Relaxed surfaces of KCa6O8 (P21/c)

Miller indices refer to the conventional cell with roughly a = 35.8 Å, b = 4.9 Å, c = 4.8 Å, beta = 90.0°. A slab's termination, or an adsorbate's site, needn't be the most stable one. Unless it was free, the lattice is the bulk crystal's, which may come from another functional.

A (100) slab (24 Ca, 4 K and 32 O atoms, net moment 3.9 μB), relaxed in r2SCAN:
60
Lattice="4.8386 0 0 0 4.8714 0 0 0 49.2458" pbc="T T F"
O 1.16 2.678 7.779
O 3.579 4.629 7.779
K 1.144 0.216 8.497
K 3.563 2.22 8.497
O 1.148 2.685 9.12
O 3.568 4.622 9.12
Ca 1.215 2.45 11.532
Ca 3.634 4.857 11.532
O 1.217 0.028 11.562
O 3.636 2.408 11.562
Ca 1.216 0.005 13.899
O 1.217 2.443 13.896
Ca 3.636 2.431 13.899
O 3.636 4.864 13.896
O 1.217 0.002 16.288
Ca 1.217 2.437 16.282
O 3.636 2.434 16.288
Ca 3.636 4.87 16.282
Ca 1.216 0 18.666
O 1.216 2.436 18.667
Ca 3.636 2.435 18.666
O 3.636 4.871 18.667
O 1.216 0 21.05
Ca 3.635 0 21.049
Ca 1.216 2.436 21.049
O 3.635 2.436 21.05
Ca 1.216 0 23.432
O 3.635 0 23.432
O 1.216 2.436 23.432
Ca 3.635 2.436 23.432
O 1.216 0 25.814
Ca 3.635 0 25.814
Ca 1.216 2.436 25.814
O 3.635 2.436 25.814
Ca 1.215 0 28.197
O 3.635 0 28.196
O 1.215 2.436 28.196
Ca 3.635 2.436 28.197
O 1.215 0.001 30.579
Ca 3.634 0 30.58
Ca 1.215 2.436 30.58
O 3.634 2.435 30.579
Ca 1.215 0.002 32.964
O 1.215 2.438 32.958
Ca 3.634 2.434 32.964
O 3.634 4.869 32.958
Ca 1.215 2.441 35.347
Ca 3.634 4.866 35.347
O 1.215 0.007 35.35
O 3.634 2.429 35.35
Ca 1.217 0.014 37.714
Ca 3.636 2.421 37.714
O 1.215 2.464 37.684
O 3.634 4.843 37.684
O 1.283 0.25 40.126
O 3.702 2.186 40.126
K 1.288 2.651 40.749
K 3.707 4.656 40.749
O 1.272 0.242 41.466
O 3.691 2.194 41.466

A (110) slab (72 Ca, 12 K and 96 O atoms, net moment 11.9 μB), relaxed in r2SCAN with the first 101 atoms held:
180
Lattice="4.8386 0 0 0.0122 36.1042 0 0 0 32.6384" pbc="T T F"
K 3.709 1.675 12.266
Ca 1.216 21.593 12.28
O 3.635 21.593 12.279
O 1.216 19.232 12.601
Ca 3.635 19.232 12.601
O 3.578 35.029 12.607
O 1.286 2.401 12.741
O 3.564 33.703 12.782
O 1.273 1.075 12.916
Ca 1.216 16.872 12.922
O 3.635 16.872 12.922
O 1.216 14.512 13.244
Ca 3.635 14.511 13.244
K 1.142 34.429 13.257
O 1.215 31.323 13.446
Ca 3.633 31.353 13.392
Ca 1.216 12.15 13.566
O 3.635 12.15 13.565
Ca 1.215 29.007 13.734
O 3.635 29.01 13.719
O 1.216 9.794 13.889
Ca 3.635 9.788 13.885
Ca 3.635 26.644 14.048
O 1.216 26.64 14.053
Ca 1.216 7.428 14.214
O 3.635 7.421 14.201
Ca 1.216 24.283 14.372
O 3.635 24.283 14.371
Ca 3.637 5.076 14.512
O 3.706 2.648 14.553
O 1.216 5.119 14.557
O 3.692 1.323 14.739
O 1.216 21.921 14.693
Ca 3.635 21.922 14.693
Ca 1.216 19.561 15.014
O 3.635 19.561 15.014
K 3.561 34.686 15.145
K 1.289 2.076 15.205
O 1.216 17.2 15.336
Ca 3.635 17.2 15.336
O 1.159 35.439 15.612
Ca 1.216 14.84 15.657
O 3.635 14.84 15.657
O 3.635 31.643 15.794
Ca 1.214 31.686 15.838
O 1.145 34.113 15.797
O 1.216 12.479 15.979
Ca 3.635 12.479 15.978
O 1.216 29.341 16.15
Ca 3.635 29.334 16.136
Ca 1.216 10.117 16.302
O 3.635 10.122 16.297
Ca 1.216 26.974 16.465
O 3.635 26.968 16.461
O 1.216 7.752 16.631
Ca 3.635 7.755 16.616
O 1.216 24.611 16.786
Ca 3.635 24.611 16.784
O 3.636 5.438 16.904
Ca 1.218 5.409 16.958
K 3.709 2.333 17.093
O 3.635 22.25 17.106
Ca 1.216 22.251 17.106
O 1.216 19.89 17.428
Ca 3.635 19.89 17.428
O 3.578 35.687 17.434
O 1.286 3.059 17.568
O 3.564 34.36 17.609
O 1.273 1.732 17.743
Ca 1.216 17.529 17.749
O 3.635 17.529 17.749
O 1.216 15.169 18.071
Ca 3.635 15.168 18.071
K 1.142 35.086 18.084
Ca 3.633 32.01 18.219
O 1.215 31.98 18.273
Ca 1.216 12.808 18.393
O 3.635 12.807 18.391
O 3.635 29.667 18.546
Ca 1.215 29.664 18.561
Ca 3.635 10.445 18.712
O 1.216 10.451 18.716
O 1.216 27.297 18.88
Ca 3.635 27.302 18.875
Ca 1.216 8.085 19.041
O 3.635 8.078 19.027
Ca 1.216 24.94 19.199
O 3.635 24.94 19.198
Ca 3.637 5.733 19.339
O 3.706 3.305 19.38
O 1.216 5.776 19.383
O 1.216 22.579 19.52
Ca 3.635 22.579 19.52
O 3.692 1.98 19.565
Ca 1.216 20.218 19.841
O 3.635 20.218 19.841
K 1.289 2.733 20.032
K 3.561 35.343 19.972
O 1.216 17.858 20.163
Ca 3.635 17.858 20.163
O 1.159 36.096 20.438
O 3.617 32.868 6.244
K 1.197 32.263 6.811
O 3.617 32.693 7.569
O 1.208 30.515 8.732
Ca 3.628 30.497 8.796
Ca 1.211 28.252 9.056
O 3.63 28.26 9.051
O 1.213 25.934 9.371
Ca 3.632 25.933 9.352
Ca 1.214 23.607 9.65
O 3.633 23.607 9.67
Ca 3.634 21.262 9.949
O 1.215 21.261 9.969
K 3.515 33.829 10.041
Ca 1.215 18.907 10.268
O 3.635 18.91 10.286
O 1.104 34.72 10.35
O 1.216 16.555 10.606
Ca 3.635 16.551 10.589
O 1.101 33.433 10.659
Ca 1.216 14.194 10.91
O 3.635 14.201 10.927
O 3.622 30.948 10.992
Ca 1.206 31.032 11.05
O 1.216 11.844 11.248
Ca 3.635 11.839 11.23
O 1.21 28.65 11.365
Ca 3.63 28.633 11.398
Ca 1.216 9.484 11.556
O 3.635 9.502 11.564
Ca 1.213 26.287 11.698
O 3.632 26.283 11.677
O 1.216 7.13 11.898
Ca 3.636 7.136 11.859
O 1.215 23.938 11.985
Ca 3.634 23.935 12.004
O 3.636 4.884 12.212
Ca 1.219 4.831 12.289
Ca 1.216 15.508 20.443
O 3.635 15.511 20.458
O 3.626 32.226 20.486
Ca 1.21 32.253 20.543
O 1.216 13.162 20.766
Ca 3.635 13.157 20.753
O 1.146 34.822 20.827
O 1.212 29.965 20.886
Ca 3.632 29.962 20.888
Ca 1.216 10.806 21.068
O 3.636 10.812 21.08
Ca 1.214 27.606 21.214
O 3.633 27.596 21.191
O 1.217 8.462 21.401
Ca 3.636 8.453 21.369
O 1.215 25.25 21.516
Ca 3.634 25.252 21.533
Ca 1.218 6.107 21.739
O 3.638 6.121 21.733
O 3.635 22.893 21.835
Ca 1.215 22.895 21.855
O 1.216 20.538 22.155
Ca 3.635 20.538 22.176
K 3.652 3.185 22.393
Ca 1.216 18.179 22.494
O 3.635 18.183 22.474
O 1.231 3.848 22.565
O 1.216 15.834 22.773
Ca 3.635 15.828 22.796
O 1.231 2.607 23.062
Ca 1.216 13.492 23.1
O 3.635 13.492 23.079
O 1.217 11.169 23.39
Ca 3.636 11.159 23.408
Ca 1.217 8.847 23.727
O 3.636 8.835 23.699
O 1.218 6.592 24.004
Ca 3.637 6.579 23.995
O 3.642 4.202 24.882
K 1.223 4.353 25.492
O 3.642 4.95 25.997

A (10-1) slab (72 Ca, 12 K and 96 O atoms, net moment 11.9 μB), relaxed in r2SCAN with the first 96 atoms held:
180
Lattice="4.8714 0 0 0 36.0981 0 0 0 31.9385" pbc="T T F"
O 4.573 1.511 12.171
O 0 19.715 12.214
Ca 2.436 19.715 12.214
Ca 0 17.354 12.532
O 2.436 17.354 12.532
O 2.137 35.557 12.575
K 4.606 34.883 12.683
O 2.132 34.233 12.767
O 0 14.993 12.851
Ca 2.436 14.992 12.851
Ca 2.419 31.834 13.022
O 4.838 31.798 13.025
Ca 0.001 12.632 13.169
O 2.436 12.631 13.169
O 2.427 29.49 13.336
Ca 4.865 29.485 13.337
O 0.003 10.274 13.487
Ca 2.438 10.269 13.488
Ca 2.434 27.123 13.655
O 4.869 27.118 13.656
Ca 0.006 7.907 13.806
O 2.444 7.902 13.807
O 2.435 24.761 13.974
Ca 4.871 24.76 13.974
O 0.033 5.594 14.118
Ca 2.452 5.558 14.121
O 0 22.399 14.293
Ca 2.436 22.4 14.293
O 2.739 3.159 14.376
K 0.265 2.509 14.461
O 2.734 1.835 14.568
Ca 0 20.038 14.611
O 2.436 20.038 14.611
O 0 17.677 14.93
Ca 2.436 17.677 14.93
O 0.298 35.881 14.973
K 2.701 35.206 15.08
Ca 0 15.316 15.248
O 2.435 15.317 15.248
O 0.304 34.556 15.165
O 2.469 32.121 15.423
Ca 0.017 32.158 15.419
Ca 2.435 12.955 15.567
O 4.871 12.955 15.567
O 0.009 29.813 15.734
Ca 2.442 29.808 15.735
O 2.433 10.598 15.885
Ca 4.869 10.592 15.885
Ca 0.002 27.447 16.053
O 2.438 27.441 16.054
Ca 2.43 8.231 16.204
O 4.863 8.226 16.205
O 0.001 25.084 16.372
Ca 2.436 25.084 16.372
O 2.402 5.918 16.516
Ca 4.855 5.881 16.519
Ca 0 22.723 16.69
O 2.436 22.722 16.69
O 4.568 3.483 16.773
K 2.171 2.833 16.858
O 4.573 2.158 16.966
O 0 20.362 17.009
Ca 2.436 20.362 17.009
Ca 0 18.001 17.327
O 2.436 18.001 17.327
O 2.137 0.106 17.37
K 4.606 35.529 17.478
O 0 15.64 17.646
Ca 2.436 15.639 17.646
O 2.132 34.88 17.563
O 4.838 32.445 17.82
Ca 2.419 32.481 17.817
Ca 0.001 13.278 17.964
O 2.436 13.278 17.964
O 2.427 30.137 18.131
Ca 4.865 30.132 18.132
O 0.003 10.921 18.282
Ca 2.438 10.916 18.283
Ca 2.434 27.77 18.451
O 4.869 27.765 18.451
O 2.444 8.549 18.602
Ca 0.006 8.554 18.601
O 2.435 25.408 18.769
Ca 4.871 25.407 18.769
O 0.033 6.241 18.913
Ca 2.452 6.204 18.917
O 0 23.046 19.088
Ca 2.436 23.046 19.088
O 2.739 3.806 19.171
K 0.265 3.156 19.256
O 2.734 2.482 19.363
Ca 0 20.685 19.406
O 2.436 20.685 19.406
O 0 18.324 19.725
Ca 2.436 18.324 19.725
O 0.298 0.429 19.768
O 2.259 32.56 6.421
K 4.722 33.214 6.922
O 2.268 33.336 7.519
Ca 2.428 30.991 8.385
O 4.857 31.002 8.392
O 2.427 28.735 8.678
Ca 4.863 28.737 8.66
Ca 2.43 26.417 8.968
O 4.866 26.409 8.989
O 2.432 24.081 9.294
Ca 4.868 24.084 9.275
O 4.715 34.988 9.358
Ca 2.434 21.745 9.579
O 4.869 21.739 9.601
O 2.435 19.39 9.904
Ca 4.87 19.394 9.885
O 4.715 33.826 10.014
K 2.277 34.351 9.98
Ca 2.435 17.036 10.201
O 4.87 17.036 10.22
O 2.434 14.68 10.538
Ca 4.87 14.678 10.52
O 2.411 31.443 10.645
Ca 4.852 31.486 10.654
Ca 2.433 12.321 10.838
O 4.869 12.322 10.855
Ca 2.425 29.119 11.005
O 4.86 29.116 10.98
O 2.429 9.974 11.172
Ca 4.866 9.965 11.158
O 2.43 26.759 11.292
Ca 4.866 26.768 11.305
Ca 2.424 7.609 11.469
O 4.856 7.603 11.489
K 2.217 2.26 11.617
Ca 2.433 24.415 11.616
O 4.869 24.411 11.603
O 4.632 2.793 11.777
O 2.393 5.333 11.831
Ca 4.848 5.308 11.869
O 2.434 22.061 11.91
Ca 4.87 22.064 11.926
Ca 0.001 15.975 20.013
O 2.437 15.978 20.028
Ca 0.023 32.731 20.069
O 2.478 32.706 20.107
O 0.239 35.246 20.161
O 0.003 13.628 20.335
Ca 2.438 13.624 20.323
K 2.654 35.779 20.321
O 0.015 30.436 20.449
Ca 2.448 30.429 20.469
Ca 0.005 11.271 20.634
O 2.441 11.28 20.646
Ca 0.005 28.074 20.781
O 2.442 28.065 20.766
Ca 2.446 8.92 20.934
O 0.011 8.922 20.959
O 0.003 25.717 21.084
Ca 2.438 25.718 21.101
Ca 0.019 6.553 21.285
O 2.46 6.596 21.294
Ca 0.001 23.36 21.419
O 2.437 23.359 21.401
O 0.001 21.003 21.718
Ca 2.436 21.003 21.737
O 0.157 4.213 21.925
K 2.594 3.688 21.959
O 2.437 18.649 22.035
Ca 0.001 18.645 22.054
O 0.002 16.3 22.338
Ca 2.438 16.294 22.36
O 0.156 3.051 22.581
O 2.439 13.958 22.644
Ca 0.003 13.955 22.663
O 0.006 11.63 22.95
Ca 2.441 11.622 22.971
Ca 0.008 9.302 23.278
O 2.444 9.303 23.26
O 0.015 7.037 23.546
Ca 2.443 7.048 23.554
O 2.603 4.703 24.42
K 0.15 4.825 25.017
O 2.613 5.479 25.517

A (101) slab (72 Ca, 12 K and 96 O atoms, net moment 11.9 μB), relaxed in r2SCAN with the first 88 atoms held:
180
Lattice="4.8714 0 0 0 36.1014 0 0 0 31.0698" pbc="T T F"
K 0.265 2.21 12.092
Ca 0 19.719 12.099
O 2.436 19.719 12.099
O 2.739 2.859 12.183
O 0 22.079 12.419
Ca 2.436 22.08 12.419
Ca 2.452 5.238 12.575
O 0.033 5.274 12.581
O 2.435 24.441 12.739
Ca 4.871 24.44 12.739
Ca 0.006 7.587 12.895
O 2.444 7.582 12.895
Ca 2.434 26.803 13.06
O 4.869 26.798 13.059
Ca 2.438 9.949 13.215
O 0.003 9.954 13.216
O 2.427 29.169 13.381
Ca 4.865 29.164 13.38
Ca 0.001 12.311 13.536
O 2.436 12.311 13.536
Ca 2.419 31.513 13.7
O 4.838 31.477 13.694
O 0 14.672 13.856
Ca 2.436 14.672 13.856
O 2.132 33.893 14.092
Ca 0 17.033 14.176
O 2.436 17.033 14.176
K 4.606 34.542 14.183
O 2.137 35.221 14.259
O 4.573 1.206 14.414
K 2.171 1.885 14.489
O 0 19.394 14.496
Ca 2.436 19.394 14.496
O 4.568 2.533 14.58
Ca 0 21.755 14.816
O 2.436 21.754 14.816
O 2.402 4.949 14.979
Ca 4.855 4.913 14.972
O 0.001 24.116 15.137
Ca 2.436 24.115 15.137
Ca 2.43 7.262 15.292
O 4.863 7.257 15.292
Ca 0.002 26.478 15.457
O 2.438 26.473 15.456
O 2.433 9.629 15.614
Ca 4.869 9.624 15.613
O 0.009 28.844 15.778
Ca 2.442 28.839 15.777
Ca 2.435 11.986 15.933
O 4.871 11.986 15.933
Ca 0.017 31.188 16.098
O 2.469 31.152 16.091
Ca 0 14.347 16.253
O 2.435 14.347 16.253
O 0.304 33.568 16.49
O 0 16.708 16.574
Ca 2.436 16.708 16.574
K 2.701 34.217 16.58
O 0.298 34.896 16.656
O 2.734 0.881 16.811
K 0.265 1.559 16.887
Ca 0 19.069 16.894
O 2.436 19.069 16.894
O 2.739 2.208 16.978
O 0 21.429 17.214
Ca 2.436 21.43 17.214
O 0.033 4.624 17.376
Ca 2.452 4.588 17.369
O 2.435 23.791 17.534
Ca 4.871 23.79 17.534
Ca 0.006 6.937 17.69
O 2.444 6.932 17.689
O 4.869 26.148 17.854
Ca 2.434 26.153 17.854
O 0.003 9.304 18.011
Ca 2.438 9.299 18.01
O 2.427 28.519 18.175
Ca 4.865 28.514 18.175
Ca 0.001 11.661 18.331
O 2.436 11.661 18.331
O 4.838 30.827 18.489
Ca 2.419 30.863 18.495
O 0 14.022 18.651
Ca 2.436 14.022 18.651
O 2.132 33.243 18.887
Ca 0 16.383 18.971
O 2.436 16.383 18.971
K 4.606 33.892 18.978
O 2.578 0.063 7.815
O 0.011 6.133 7.94
Ca 2.445 6.163 7.938
Ca 0.009 8.375 8.225
O 2.444 8.361 8.232
O 2.577 34.999 8.435
Ca 2.441 10.686 8.533
K 0.142 35.663 8.455
O 0.006 10.689 8.551
Ca 0.004 13.011 8.842
O 2.439 13.008 8.861
K 2.588 2.76 9.207
O 0.002 15.346 9.173
Ca 2.438 15.346 9.154
O 0.147 2.003 9.272
Ca 0.001 17.687 9.462
O 2.437 17.688 9.484
O 0.147 3.303 9.564
O 0 20.038 9.789
Ca 2.436 20.037 9.77
O 2.461 5.659 10.147
O 2.435 22.389 10.107
Ca 4.87 22.392 10.088
Ca 0.018 5.606 10.191
Ca 2.433 24.744 10.407
O 4.869 24.742 10.424
O 0.011 7.977 10.54
Ca 2.446 7.972 10.571
O 2.43 27.083 10.744
Ca 4.867 27.09 10.726
O 0.01 34.054 10.738
Ca 0.005 10.32 10.87
O 2.441 10.325 10.852
Ca 2.427 29.435 11.043
O 4.861 29.434 11.053
O 0.003 12.672 11.169
Ca 2.439 12.67 11.182
K 2.443 34.469 11.283
O 4.867 35.269 11.303
O 2.417 31.701 11.429
Ca 4.856 31.692 11.406
Ca 0.001 15.018 11.495
O 2.437 15.019 11.483
O 2.703 1.581 11.776
O 0.001 17.37 11.793
Ca 2.436 17.369 11.808
Ca 2.435 18.733 19.262
O 4.871 18.732 19.276
O 2.169 34.52 19.294
O 2.454 4.401 19.641
O 2.434 21.082 19.587
Ca 4.87 21.084 19.575
Ca 0.015 4.409 19.664
O 0.004 0.832 19.766
K 2.428 1.633 19.787
Ca 2.433 23.432 19.888
O 4.868 23.43 19.901
O 0.011 6.668 20.016
Ca 2.445 6.667 20.026
O 2.43 25.776 20.218
Ca 4.866 25.781 20.2
O 4.861 2.047 20.332
Ca 0.005 9.011 20.344
O 2.441 9.018 20.325
Ca 2.425 28.129 20.499
O 4.86 28.124 20.53
O 0.003 11.36 20.645
Ca 2.438 11.357 20.663
O 2.41 30.442 20.923
Ca 4.854 30.495 20.879
Ca 0.001 13.709 20.982
O 2.437 13.712 20.963
O 0 16.063 21.281
Ca 2.436 16.065 21.3
O 4.724 32.799 21.506
O 2.435 18.413 21.586
Ca 4.871 18.415 21.608
O 4.725 34.098 21.797
Ca 2.434 20.755 21.916
O 4.869 20.755 21.896
K 2.283 33.341 21.862
O 2.432 23.093 22.208
Ca 4.868 23.091 22.228
Ca 2.43 25.415 22.537
O 4.866 25.412 22.519
K 4.729 0.438 22.615
O 2.295 1.102 22.635
O 2.427 27.741 22.838
Ca 4.863 27.727 22.845
Ca 2.426 29.939 23.131
O 4.86 29.969 23.13
O 2.293 36.038 23.255

A (10-1) slab (72 Ca, 12 K and 96 O atoms, net moment 11.8 μB), relaxed in r2SCAN with the first 68 atoms held:
180
Lattice="4.8714 0 0 0 36.0981 0 0 0 29.6269" pbc="T T F"
K 0.265 2.509 12.106
O 2.734 1.835 12.214
Ca 0 20.038 12.257
O 2.436 20.038 12.257
O 0 17.677 12.575
Ca 2.436 17.677 12.575
O 0.298 35.881 12.618
K 2.701 35.206 12.726
O 0.304 34.556 12.81
Ca 0 15.316 12.894
O 2.435 15.317 12.894
O 2.469 32.121 13.068
Ca 0.017 32.158 13.065
Ca 2.435 12.955 13.212
O 4.871 12.955 13.212
O 0.009 29.813 13.379
Ca 2.442 29.808 13.38
O 2.433 10.598 13.53
Ca 4.869 10.592 13.531
Ca 0.002 27.447 13.698
O 2.438 27.441 13.699
Ca 2.43 8.231 13.849
O 4.863 8.226 13.85
O 0.001 25.084 14.017
Ca 2.436 25.084 14.017
O 2.402 5.918 14.161
Ca 4.855 5.881 14.164
Ca 0 22.723 14.336
O 2.436 22.722 14.336
O 4.568 3.483 14.419
K 2.171 2.833 14.504
O 4.573 2.158 14.611
O 0 20.362 14.654
Ca 2.436 20.362 14.654
O 2.137 0.106 15.016
Ca 0 18.001 14.973
O 2.436 18.001 14.973
K 4.606 35.529 15.123
O 2.132 34.88 15.208
O 0 15.64 15.291
Ca 2.436 15.639 15.291
O 4.838 32.445 15.466
Ca 2.419 32.481 15.462
Ca 0.001 13.278 15.61
O 2.436 13.278 15.61
O 2.427 30.137 15.777
Ca 4.865 30.132 15.778
O 0.003 10.921 15.928
Ca 2.438 10.916 15.928
Ca 2.434 27.77 16.096
O 4.869 27.765 16.097
O 2.444 8.549 16.248
Ca 0.006 8.554 16.247
O 2.435 25.408 16.415
Ca 4.871 25.407 16.415
O 0.033 6.241 16.559
Ca 2.452 6.204 16.562
O 0 23.046 16.733
Ca 2.436 23.046 16.733
O 2.739 3.806 16.816
K 0.265 3.156 16.901
O 2.734 2.482 17.009
Ca 0 20.685 17.052
O 2.436 20.685 17.052
O 0.298 0.429 17.413
O 0 18.324 17.37
Ca 2.436 18.324 17.37
K 2.701 35.853 17.521
O 0.164 32.867 6.466
K 2.573 33.534 6.892
O 0.155 33.681 7.536
Ca 2.44 16.764 7.825
O 0.004 16.772 7.85
Ca 0.005 14.564 8.22
O 2.441 14.589 8.23
Ca 0.004 31.372 8.45
O 0.008 12.256 8.547
Ca 2.444 12.264 8.531
O 2.446 31.375 8.45
O 0.114 3.025 8.717
O 0.006 29.102 8.725
Ca 2.441 29.109 8.708
Ca 0.013 9.947 8.843
O 2.448 9.96 8.862
Ca 0.004 26.785 9.009
O 2.44 26.774 9.033
K 2.549 2.633 9.089
O 2.587 35.287 9.123
O 0.021 7.625 9.173
Ca 2.457 7.627 9.163
O 0.003 24.452 9.338
Ca 2.438 24.455 9.318
O 0.111 1.85 9.35
Ca 0.033 5.378 9.507
O 2.466 5.368 9.516
Ca 0.002 22.127 9.63
O 2.437 22.122 9.653
K 0.153 35.069 9.892
O 2.438 17.418 10.045
O 0.001 19.816 9.969
Ca 2.437 19.829 9.951
O 2.587 34.308 10.025
Ca 0.002 17.444 10.051
O 0.003 14.985 10.531
Ca 2.439 14.994 10.547
O 0.019 31.786 10.709
Ca 2.449 31.869 10.703
O 2.441 12.635 10.846
Ca 0.005 12.626 10.866
Ca 0.008 29.47 11.049
O 2.444 29.469 11.025
O 0.01 10.275 11.168
Ca 2.445 10.27 11.183
O 0.004 27.105 11.338
Ca 2.44 27.12 11.347
Ca 0.018 7.924 11.514
O 2.455 7.921 11.489
Ca 0.002 24.766 11.66
O 2.438 24.758 11.651
O 2.719 3.111 11.803
Ca 2.47 5.544 11.817
O 0.046 5.591 11.779
O 0.001 22.409 11.967
Ca 2.437 22.42 11.98
Ca 0.001 15.943 17.646
O 2.437 15.953 17.66
Ca 0.035 32.818 17.81
O 2.482 32.772 17.848
O 0.283 35.251 17.824
O 0.002 13.605 17.976
Ca 2.438 13.596 17.967
O 0.019 30.442 18.138
Ca 2.453 30.439 18.113
Ca 0.004 11.243 18.28
O 2.44 11.257 18.288
Ca 0.009 28.093 18.444
O 2.446 28.087 18.459
O 0.008 8.893 18.602
Ca 2.443 8.892 18.577
O 0.006 25.727 18.781
Ca 2.441 25.736 18.761
Ca 0.013 6.494 18.924
O 2.454 6.576 18.918
Ca 0.003 23.368 19.079
O 2.439 23.377 19.095
O 0.151 4.054 19.602
O 0.002 20.944 19.582
Ca 2.438 20.918 19.576
K 2.589 3.294 19.735
Ca 0.001 18.534 19.675
O 2.437 18.546 19.658
O 0.002 16.241 19.974
Ca 2.437 16.236 19.997
O 0.03 32.994 20.111
Ca 2.468 32.984 20.12
O 2.547 0.414 20.276
Ca 0.003 13.907 20.308
O 2.438 13.91 20.289
O 0.152 3.075 20.504
Ca 0.021 30.735 20.464
O 2.456 30.737 20.454
K 0.113 35.729 20.538
O 0.004 11.589 20.594
Ca 2.44 11.577 20.618
O 0.013 28.403 20.765
Ca 2.448 28.415 20.784
Ca 0.005 9.253 20.919
O 2.442 9.261 20.902
O 2.55 35.338 20.91
Ca 0.008 26.099 21.096
O 2.444 26.106 21.08
O 0.011 6.987 21.177
Ca 2.439 6.99 21.177
O 0.005 23.773 21.397
Ca 2.441 23.798 21.407
Ca 0.004 21.598 21.801
O 2.44 21.591 21.777
O 2.591 4.682 22.091
K 0.137 4.828 22.735
O 2.599 5.495 23.161

A (101) slab (72 Ca, 12 K and 96 O atoms, net moment 11.9 μB), relaxed in r2SCAN with the first 100 atoms held:
180
Lattice="4.8714 0 0 0 36.1014 0 0 0 32.1862" pbc="T T F"
Ca 0 17.033 12.337
O 2.436 17.033 12.337
O 2.132 33.893 12.253
K 4.606 34.542 12.344
O 2.137 35.221 12.419
O 4.573 1.206 12.575
K 2.171 1.885 12.65
O 4.568 2.533 12.741
O 0 19.394 12.657
Ca 2.436 19.394 12.657
Ca 0 21.755 12.977
O 2.436 21.754 12.977
O 2.402 4.949 13.139
Ca 4.855 4.913 13.133
O 0.001 24.116 13.297
Ca 2.436 24.115 13.297
Ca 2.43 7.262 13.453
O 4.863 7.257 13.453
Ca 0.002 26.478 13.618
O 2.438 26.473 13.617
O 2.433 9.629 13.774
Ca 4.869 9.624 13.774
O 0.009 28.844 13.939
Ca 2.442 28.839 13.938
Ca 2.435 11.986 14.094
O 4.871 11.986 14.094
Ca 0.017 31.188 14.259
O 2.469 31.152 14.252
Ca 0 14.347 14.414
O 2.435 14.347 14.414
O 0 16.708 14.734
Ca 2.436 16.708 14.734
O 0.304 33.568 14.65
K 2.701 34.217 14.741
O 0.298 34.896 14.817
O 2.734 0.881 14.972
K 0.265 1.559 15.047
O 2.739 2.208 15.138
Ca 0 19.069 15.054
O 2.436 19.069 15.054
O 0 21.429 15.375
Ca 2.436 21.43 15.375
O 0.033 4.624 15.537
Ca 2.452 4.588 15.53
O 2.435 23.791 15.695
Ca 4.871 23.79 15.695
Ca 0.006 6.937 15.851
O 2.444 6.932 15.85
O 4.869 26.148 16.014
Ca 2.434 26.153 16.015
O 0.003 9.304 16.172
Ca 2.438 9.299 16.171
O 2.427 28.519 16.336
Ca 4.865 28.514 16.336
Ca 0.001 11.661 16.491
O 2.436 11.661 16.491
O 4.838 30.827 16.649
Ca 2.419 30.863 16.656
O 0 14.022 16.812
Ca 2.436 14.022 16.812
O 2.132 33.243 17.048
Ca 0 16.383 17.132
O 2.436 16.383 17.132
K 4.606 33.892 17.139
O 2.137 34.571 17.214
O 4.573 0.556 17.369
K 2.171 1.234 17.445
O 4.568 1.883 17.536
O 0 18.744 17.452
Ca 2.436 18.744 17.452
Ca 0 21.105 17.772
O 2.436 21.104 17.772
O 2.402 4.299 17.934
Ca 4.855 4.263 17.928
O 0.001 23.465 18.092
Ca 2.436 23.465 18.092
Ca 2.43 6.612 18.248
O 4.863 6.607 18.247
Ca 0.002 25.828 18.413
O 2.438 25.823 18.412
O 2.433 8.979 18.569
Ca 4.869 8.973 18.568
O 0.009 28.194 18.733
Ca 2.442 28.189 18.733
Ca 2.435 11.336 18.889
O 4.871 11.336 18.889
O 2.469 30.502 19.047
Ca 0.017 30.538 19.053
Ca 0 13.697 19.209
O 2.435 13.697 19.209
O 0.304 32.918 19.445
O 0 16.058 19.529
Ca 2.436 16.058 19.529
K 2.701 33.567 19.536
O 0.298 34.246 19.611
O 2.734 0.23 19.767
K 0.265 0.909 19.842
Ca 0 18.418 19.849
O 2.436 18.418 19.849
O 2.739 1.558 19.933
O 4.679 4.323 6.475
K 2.274 3.618 6.928
O 4.69 3.492 7.532
O 2.42 5.764 8.499
Ca 4.865 5.776 8.492
Ca 2.428 8.026 8.775
O 4.864 8.029 8.794
O 2.43 10.349 9.108
Ca 4.866 10.341 9.087
O 2.265 1.854 9.273
Ca 2.432 12.671 9.396
O 4.868 12.674 9.415
O 2.434 15.014 9.723
Ca 4.87 15.008 9.701
K 4.699 2.372 9.956
O 2.265 2.942 10.044
Ca 2.435 17.357 10.008
O 4.87 17.361 10.027
O 2.435 19.714 10.346
Ca 4.871 19.713 10.327
Ca 2.434 22.07 10.646
O 4.87 22.068 10.664
Ca 2.418 5.27 10.759
O 4.847 5.316 10.753
O 2.433 24.424 10.983
Ca 4.869 24.427 10.966
O 2.425 7.636 11.094
Ca 4.862 7.634 11.12
Ca 2.43 26.782 11.288
O 4.865 26.77 11.302
Ca 2.431 9.984 11.424
O 4.866 9.994 11.412
O 2.419 29.14 11.622
Ca 4.859 29.134 11.602
O 2.433 12.34 11.724
Ca 4.869 12.335 11.737
Ca 2.435 14.685 12.048
O 4.87 14.689 12.032
Ca 2.412 31.439 12.005
O 4.823 31.394 11.984
Ca 2.437 20.766 20.138
Ca 2.459 4.012 20.181
O 0.048 4.057 20.202
O 0.001 20.763 20.154
Ca 0.003 23.116 20.45
O 2.438 23.112 20.462
Ca 0.012 6.318 20.584
O 2.452 6.311 20.565
O 0.005 25.458 20.774
Ca 2.441 25.467 20.762
O 0.007 8.681 20.884
Ca 2.441 8.669 20.899
Ca 0.01 27.817 21.066
O 2.446 27.815 21.092
Ca 0.003 11.025 21.22
O 2.439 11.027 21.203
O 0.024 30.135 21.433
Ca 2.454 30.182 21.428
O 0.001 13.384 21.522
Ca 2.437 13.381 21.54
O 2.437 15.738 21.84
Ca 0.001 15.738 21.86
O 2.606 32.51 22.142
O 0.001 18.09 22.159
Ca 2.437 18.095 22.178
K 0.173 33.079 22.23
Ca 0.002 20.444 22.485
O 2.438 20.437 22.463
O 0.003 22.777 22.771
Ca 2.439 22.781 22.79
O 2.606 33.598 22.913
Ca 0.005 25.111 23.099
O 2.441 25.102 23.078
O 0.008 27.423 23.392
Ca 2.443 27.426 23.411
Ca 0.006 29.675 23.694
O 2.451 29.687 23.687
O 0.181 31.959 24.654
K 2.597 31.834 25.258
O 0.192 31.129 25.711
